Relaxed structures: F-43m BeSe(110) on Cm ScAl3N4(010) [wurtzite (11-20)]

6 cells of BeSe(110) on 2 of ScAl3N4(010), with [001] along [101]; the film is strained by +2.3% and −1.9% in the plane and +0.5% along its normal. The learned potential PET-MAD placed the film on the substrate, for up to three pairs of terminations. DFT then relaxed up to 6 Å on each side of the interface, with the rest of the substrate held and the rest of the film rigid, and the same atoms of each slab alone.

The interface (72 Al, 60 Be, 96 N, 24 Sc and 60 Se atoms), relaxed in r2SCAN+rVV10:
312
Lattice="0.0003 10.1111 0 -11.1839 0 0 0 0 50.4" pbc="T T F"
Sc -8.468 4.989 7.096
Sc -2.876 4.989 7.096
N -6.631 9.406 7.177
N -1.039 9.406 7.177
N -6.542 4.471 7.38
N -0.95 4.471 7.38
Al -8.17 0.13 7.546
Al -2.578 0.13 7.546
N -8.326 1.934 7.462
N -2.735 1.934 7.462
N -8.405 6.927 7.457
N -2.813 6.927 7.457
Al -6.777 7.66 7.581
Al -1.185 7.66 7.581
Al -6.7 2.709 7.674
Al -1.108 2.709 7.674
N -9.457 4.414 8.791
N -3.865 4.414 8.791
Sc -11.158 10.06 8.772
Sc -5.566 10.06 8.772
Al -9.355 2.548 8.917
Al -3.763 2.548 8.917
Al -5.61 5.096 8.87
Al -0.018 5.096 8.87
N -11.182 7.06 8.925
N -5.59 7.06 8.925
Al -9.315 7.601 8.913
Al -3.723 7.601 8.913
N -9.179 9.515 8.91
N -3.587 9.515 8.91
N -11.178 2.033 8.968
N -5.586 2.033 8.968
Sc -8.412 5.04 10.449
Sc -2.819 5.04 10.449
N -6.603 9.48 10.449
N -1.011 9.48 10.449
Al -8.343 0.035 10.517
Al -2.751 0.035 10.517
N -8.364 2.008 10.521
N -2.772 2.008 10.521
N -6.408 4.523 10.514
N -0.816 4.523 10.514
N -8.4 7.117 10.537
N -2.808 7.117 10.537
Al -6.548 7.603 10.542
Al -0.956 7.603 10.542
Al -6.498 2.615 10.558
Al -0.906 2.615 10.558
N -11.182 2.079 12.103
N -5.59 2.079 12.103
Al -9.321 2.544 12.103
Al -3.729 2.544 12.103
N -9.426 4.414 12.103
N -3.834 4.414 12.103
Al -11.147 5.108 12.103
Al -5.555 5.108 12.103
N -11.145 7.068 12.103
N -5.553 7.068 12.103
Al -9.277 7.681 12.103
Al -3.685 7.681 12.103
N -9.186 9.583 12.103
N -3.594 9.583 12.103
Sc -11.182 10.11 12.103
Sc -5.59 10.11 12.103
Al -8.351 0.052 13.703
Al -2.759 0.052 13.703
N -8.349 2.012 13.703
N -2.757 2.012 13.703
Al -6.482 2.625 13.703
Al -0.89 2.625 13.703
N -6.39 4.527 13.703
N -0.798 4.527 13.703
Sc -8.386 5.054 13.703
Sc -2.795 5.054 13.703
N -8.385 7.134 13.703
N -2.793 7.134 13.703
Al -6.525 7.6 13.703
Al -0.933 7.6 13.703
N -6.63 9.47 13.703
N -1.038 9.47 13.703
N -11.182 2.079 15.304
N -5.59 2.079 15.304
Al -9.321 2.544 15.304
Al -3.729 2.544 15.304
N -9.426 4.414 15.304
N -3.834 4.414 15.304
Al -11.147 5.108 15.304
Al -5.555 5.108 15.304
N -11.145 7.068 15.304
N -5.553 7.068 15.304
Al -9.277 7.681 15.304
Al -3.685 7.681 15.304
N -9.186 9.583 15.304
N -3.594 9.583 15.304
Sc -11.182 10.11 15.304
Sc -5.59 10.11 15.304
Al -8.351 0.052 16.905
Al -2.759 0.052 16.905
N -8.349 2.012 16.905
N -2.757 2.012 16.905
Al -6.482 2.625 16.905
Al -0.89 2.625 16.905
N -6.39 4.527 16.905
N -0.798 4.527 16.905
Sc -8.386 5.054 16.905
Sc -2.795 5.054 16.905
N -8.385 7.134 16.905
N -2.793 7.134 16.905
Al -6.525 7.6 16.905
Al -0.933 7.6 16.905
N -6.63 9.47 16.905
N -1.038 9.47 16.905
N -11.182 2.079 18.506
N -5.59 2.079 18.506
Al -9.321 2.544 18.506
Al -3.729 2.544 18.506
N -9.426 4.414 18.506
N -3.834 4.414 18.506
Al -11.147 5.108 18.506
Al -5.555 5.108 18.506
N -11.145 7.068 18.506
N -5.553 7.068 18.506
Al -9.277 7.681 18.506
Al -3.685 7.681 18.506
N -9.186 9.583 18.506
N -3.594 9.583 18.506
Sc -11.182 10.11 18.506
Sc -5.59 10.11 18.506
Al -6.507 2.621 20.043
Al -8.334 0.035 20.134
Al -2.769 0.04 20.129
N -8.367 2.011 20.108
N -2.756 2.011 20.095
Al -0.894 2.606 20.071
N -6.417 4.524 20.087
N -0.805 4.514 20.097
Sc -2.804 5.037 20.144
N -8.38 7.116 20.096
N -2.787 7.113 20.075
Al -6.523 7.621 20.081
Al -0.936 7.603 20.072
N -1.026 9.477 20.141
Sc -8.4 5.036 20.151
N -6.589 9.502 20.173
N -5.602 2.095 21.546
N -11.155 2.042 21.614
N -11.119 7.042 21.624
N -5.571 7.015 21.598
Al -9.319 2.518 21.714
Al -3.751 2.527 21.674
Al -11.14 5.092 21.666
Al -5.556 5.073 21.688
Al -9.263 7.629 21.7
Al -3.715 7.636 21.66
N -9.194 9.536 21.748
N -9.402 4.409 21.84
N -3.806 4.411 21.805
N -3.595 9.551 21.753
Sc -11.177 10.088 21.771
Sc -5.588 0.048 21.884
Al -0.932 7.584 23.148
N -2.692 1.994 23.229
Al -6.453 2.51 23.199
Al -0.897 2.549 23.162
N -2.688 7.035 23.153
Al -6.504 7.542 23.218
N -8.357 1.948 23.332
N -6.374 4.41 23.309
N -0.829 4.442 23.263
N -8.386 7.003 23.32
Al -2.761 0.038 23.362
N -6.705 9.357 23.418
N -0.994 9.441 23.444
Al -8.383 10.086 23.384
Sc -8.314 4.929 23.487
Sc -2.842 4.991 23.481
N -5.268 1.509 24.154
N -5.264 6.993 24.423
N -11.171 1.915 24.624
Al -10.945 5.055 24.587
N -11.152 6.928 24.608
Al -3.839 2.425 24.695
Al -3.636 7.624 24.651
Al -5.537 5.244 24.778
Al -9.363 2.413 24.918
Al -9.329 7.582 24.854
N -9.232 9.441 25.038
N -3.49 9.417 24.994
N -4.008 4.217 25.136
Sc -5.642 9.943 25.057
N -9.408 4.267 25.206
Sc -0.078 9.949 25.183
Be -0.568 2.17 26.075
Be -0.579 6.843 26.086
Be -3.299 9.755 26.515
Be -8.664 10.065 26.526
Se -7.042 1.504 26.577
Be -3.798 4.618 26.647
Se -2.585 1.671 26.737
Be -8.761 4.818 26.662
Se -6.87 5.982 26.669
Se -2.607 6.518 26.69
Se -10.012 6.563 27.148
Se -10.236 1.36 27.256
Se -4.555 8.938 28.311
Be -6.534 7.492 28.38
Be -6.65 2.532 28.506
Se -4.606 3.817 28.538
Se -8.273 8.931 28.544
Se -0.875 8.955 28.53
Se -0.872 3.929 28.618
Be -2.681 7.698 28.642
Se -8.449 3.823 28.695
Be -2.685 2.697 28.754
Be -10.16 7.809 28.862
Be -10.281 2.679 28.965
Be -4.598 0.052 30.341
Be -8.27 0.068 30.411
Be -0.887 0.06 30.413
Se -6.438 1.331 30.381
Se -2.744 1.297 30.435
Be -4.607 5.125 30.384
Be -8.317 5.162 30.436
Be -0.88 5.156 30.43
Se -6.441 6.411 30.358
Se -2.757 6.394 30.415
Se -10.19 6.393 30.518
Se -10.19 1.249 30.571
Be -10.19 2.607 32.252
Be -6.462 2.607 32.252
Be -2.734 2.607 32.252
Se -8.325 3.862 32.252
Se -4.597 3.862 32.252
Se -0.869 3.862 32.252
Be -10.189 7.663 32.252
Be -6.461 7.663 32.252
Be -2.733 7.663 32.252
Se -8.325 8.917 32.252
Se -4.597 8.917 32.252
Se -0.869 8.917 32.252
Be -8.326 0.079 34.083
Be -4.598 0.079 34.083
Be -0.87 0.079 34.083
Se -10.189 1.334 34.083
Se -6.461 1.334 34.083
Se -2.733 1.334 34.083
Be -8.325 5.135 34.083
Be -4.597 5.135 34.083
Be -0.869 5.135 34.083
Se -10.189 6.389 34.083
Se -6.461 6.389 34.083
Se -2.733 6.389 34.083
Be -10.19 2.607 35.914
Be -6.462 2.607 35.914
Be -2.734 2.607 35.914
Se -8.325 3.862 35.914
Se -4.597 3.862 35.914
Se -0.869 3.862 35.914
Be -10.189 7.663 35.914
Be -6.461 7.663 35.914
Be -2.733 7.663 35.914
Se -8.325 8.917 35.914
Se -4.597 8.917 35.914
Se -0.869 8.917 35.914
Be -8.326 0.079 37.745
Be -4.598 0.079 37.745
Be -0.87 0.079 37.745
Se -10.189 1.334 37.745
Se -6.461 1.334 37.745
Se -2.733 1.334 37.745
Be -8.325 5.135 37.745
Be -4.597 5.135 37.745
Be -0.869 5.135 37.745
Se -10.189 6.389 37.745
Se -6.461 6.389 37.745
Se -2.733 6.389 37.745
Be -10.188 2.612 39.55
Be -6.46 2.612 39.55
Be -2.732 2.612 39.55
Be -10.188 7.668 39.55
Be -6.46 7.668 39.55
Be -2.732 7.668 39.55
Se -8.325 3.87 39.573
Se -4.597 3.87 39.573
Se -0.869 3.87 39.573
Se -8.324 8.925 39.573
Se -4.596 8.925 39.573
Se -0.868 8.925 39.573
Be -8.323 0.068 41.449
Be -4.595 0.068 41.449
Be -0.867 0.068 41.449
Se -10.188 1.331 41.385
Se -6.46 1.331 41.385
Se -2.732 1.331 41.385
Be -8.322 5.123 41.449
Be -4.595 5.123 41.449
Be -0.867 5.123 41.449
Se -10.187 6.387 41.385
Se -6.459 6.387 41.385
Se -2.731 6.387 41.385
Be -10.187 2.975 42.797
Be -6.459 2.975 42.797
Be -2.731 2.975 42.797
Be -10.187 8.031 42.797
Be -6.459 8.031 42.797
Be -2.731 8.031 42.797
Se -8.323 3.946 43.336
Se -4.595 3.946 43.336
Se -0.867 3.946 43.336
Se -8.322 9.002 43.336
Se -4.595 9.002 43.336
Se -0.867 9.002 43.336

The strained slab of F-43m BeSe(110) alone (60 Be and 60 Se atoms), relaxed in r2SCAN+rVV10:
120
Lattice="0.0003 10.1111 0 -11.1839 0 0 0 0 30.24" pbc="T T F"
Se -10.126 1.376 6.775
Se -6.398 1.376 6.775
Se -2.67 1.377 6.775
Se -10.126 6.432 6.775
Se -6.398 6.432 6.775
Se -2.67 6.432 6.775
Be -8.262 0.398 7.309
Be -4.534 0.398 7.308
Be -0.807 0.398 7.308
Be -8.262 5.453 7.309
Be -4.534 5.453 7.308
Be -0.806 5.453 7.309
Be -10.126 2.565 8.659
Be -6.398 2.565 8.659
Be -2.67 2.565 8.658
Se -8.262 3.824 8.729
Se -4.534 3.824 8.729
Se -0.806 3.824 8.729
Be -10.126 7.62 8.659
Be -6.398 7.621 8.659
Be -2.67 7.621 8.658
Se -8.262 8.88 8.729
Se -4.534 8.88 8.729
Se -0.806 8.88 8.729
Se -10.126 1.31 10.539
Se -6.398 1.31 10.539
Se -2.67 1.31 10.539
Se -10.126 6.365 10.539
Se -6.398 6.366 10.539
Se -2.67 6.366 10.539
Be -8.262 0.05 10.567
Be -4.534 0.05 10.567
Be -0.806 0.05 10.567
Be -8.262 5.106 10.567
Be -4.534 5.106 10.567
Be -0.806 5.106 10.567
Be -10.127 2.571 12.375
Be -6.399 2.571 12.375
Be -2.671 2.571 12.375
Se -8.262 3.826 12.375
Se -4.534 3.826 12.375
Se -0.806 3.826 12.375
Be -10.126 7.627 12.375
Be -6.398 7.627 12.375
Be -2.67 7.627 12.375
Se -8.262 8.881 12.375
Se -4.534 8.881 12.375
Se -0.806 8.881 12.375
Be -8.263 0.043 14.206
Be -4.535 0.043 14.206
Be -0.807 0.043 14.206
Se -10.126 1.298 14.206
Se -6.398 1.298 14.206
Se -2.67 1.298 14.206
Be -8.262 5.099 14.206
Be -4.534 5.099 14.206
Be -0.806 5.099 14.206
Se -10.126 6.354 14.206
Se -6.398 6.354 14.206
Se -2.67 6.354 14.206
Be -10.127 2.571 16.037
Be -6.399 2.571 16.037
Be -2.671 2.571 16.037
Se -8.262 3.826 16.037
Se -4.534 3.826 16.037
Se -0.806 3.826 16.037
Be -10.126 7.627 16.037
Be -6.398 7.627 16.037
Be -2.67 7.627 16.037
Se -8.262 8.881 16.037
Se -4.534 8.881 16.037
Se -0.806 8.881 16.037
Be -8.263 0.043 17.868
Be -4.535 0.043 17.868
Be -0.807 0.043 17.868
Se -10.126 1.298 17.868
Se -6.398 1.298 17.868
Se -2.67 1.298 17.868
Be -8.262 5.099 17.868
Be -4.534 5.099 17.868
Be -0.806 5.099 17.868
Se -10.126 6.354 17.868
Se -6.398 6.354 17.868
Se -2.67 6.354 17.868
Be -10.125 2.576 19.673
Be -6.397 2.576 19.673
Be -2.669 2.576 19.673
Se -8.262 3.834 19.696
Se -4.534 3.834 19.696
Se -0.806 3.834 19.696
Be -10.125 7.632 19.673
Be -6.397 7.632 19.673
Be -2.669 7.632 19.673
Se -8.261 8.889 19.696
Se -4.533 8.889 19.696
Se -0.805 8.889 19.696
Se -10.125 1.295 21.508
Se -6.397 1.295 21.508
Se -2.669 1.295 21.508
Se -10.124 6.351 21.508
Se -6.396 6.351 21.508
Se -2.668 6.351 21.508
Be -8.26 0.032 21.572
Be -4.532 0.032 21.572
Be -0.804 0.032 21.572
Be -8.259 5.088 21.572
Be -4.532 5.088 21.572
Be -0.804 5.088 21.572
Be -10.124 2.939 22.92
Be -6.396 2.939 22.92
Be -2.668 2.939 22.92
Be -10.124 7.995 22.92
Be -6.396 7.995 22.92
Be -2.668 7.995 22.92
Se -8.26 3.911 23.459
Se -4.532 3.911 23.459
Se -0.804 3.911 23.459
Se -8.259 8.966 23.459
Se -4.532 8.966 23.459
Se -0.804 8.966 23.459
